Relaxed point defects in Ti4VAl2N2C (R3m)

Each is one defect in a periodic cell, named by the atoms that it adds and removes. Nearby atoms may have rearranged, and its site needn't be the most stable one. Unless it was free, the lattice is the bulk crystal's, which may come from another functional.

One N vacancy (Al18C9N17Ti36V9), relaxed in r2SCAN:
89
Lattice="-2.9684 3.4276 15.9553 -7.4209 -4.2845 15.9553 -1.4842 -0.8569 31.9106" pbc="T T T"
Ti -2.969 -1.714 6.902
Ti -1.486 0.856 6.903
N -1.484 -0.857 8.065
Al -2.974 -1.717 11.481
Al -1.481 0.857 11.485
V -4.452 -2.57 13.631
V -2.975 -0.004 13.608
C -5.935 -3.426 14.666
C -4.452 -0.858 14.666
C -1.482 -0.856 14.678
C -2.96 1.709 14.666
Ti -1.537 0.887 15.912
Ti -7.417 -4.282 15.962
Ti -2.959 -1.708 15.969
Ti -4.452 0.853 15.962
N -4.453 -2.571 17.246
N -2.962 -0.002 17.23
Ti -5.927 -3.422 18.388
Ti -4.453 -0.869 18.389
Ti -1.512 -0.873 18.406
Ti -2.947 1.701 18.354
Al -7.42 -4.284 20.605
Al -5.94 -1.713 20.612
Al -2.967 -1.713 20.613
Al -4.452 0.856 20.605
Ti -7.421 -0.858 22.849
Ti -1.487 -0.858 22.849
Ti -5.939 -3.429 22.856
Ti -4.454 -0.855 22.855
Ti -2.97 1.713 22.858
N -7.42 -2.571 24.019
N -4.453 -2.571 24.017
N -5.936 -0.001 24.019
N -2.968 0 24.019
Ti -7.419 -4.284 25.194
Ti -5.936 -1.713 25.192
Ti -2.967 -1.713 25.19
Ti -4.451 0.858 25.194
Al -5.94 -3.429 27.441
Al -7.421 -0.851 27.436
Al -4.449 -0.858 27.438
Al -1.487 -0.859 27.437
Al -2.967 1.716 27.441
V -7.42 -4.284 29.596
V -8.904 -1.705 29.563
V -5.937 -1.706 29.563
V -2.968 -1.713 29.563
V -4.459 0.854 29.563
C -7.421 -2.573 30.633
C -4.46 -2.575 30.621
C -5.938 0.001 30.621
C -2.968 0.009 30.621
Ti -5.883 -3.397 31.868
Ti -7.421 -0.868 31.924
Ti -4.456 -0.855 31.917
Ti -2.968 1.653 31.867
N -8.9 -1.719 33.185
N -5.943 -1.719 33.185
N -2.969 -1.714 33.201
N -4.451 0.864 33.185
Ti -4.474 -2.583 34.309
Ti -5.947 0.006 34.344
Ti -2.969 0.025 34.309
Ti -7.421 -2.541 34.36
Al -8.901 -3.43 36.567
Al -5.942 -3.43 36.566
Al -7.421 -0.86 36.568
Al -4.454 -0.856 36.56
Ti -7.422 -2.57 38.804
Ti -5.936 -0.002 38.811
N -7.421 -4.285 39.971
N -8.905 -1.713 39.974
N -5.937 -1.713 39.975
N -4.453 0.857 39.975
Ti -8.903 -3.427 41.146
Ti -5.936 -3.427 41.141
Ti -7.42 -0.856 41.147
Ti -4.451 -0.856 41.149
Al -7.416 -2.574 43.391
Al -5.936 0.004 43.393
V -8.897 -3.431 45.518
V -7.414 -0.861 45.518
C -8.907 -1.712 46.589
Ti -7.431 -2.565 47.88
N -8.907 -3.42 49.141
N -7.428 -0.859 49.141
Ti -8.88 -1.729 50.315
Al -10.389 -2.566 52.522
Ti -10.388 -2.569 57.101
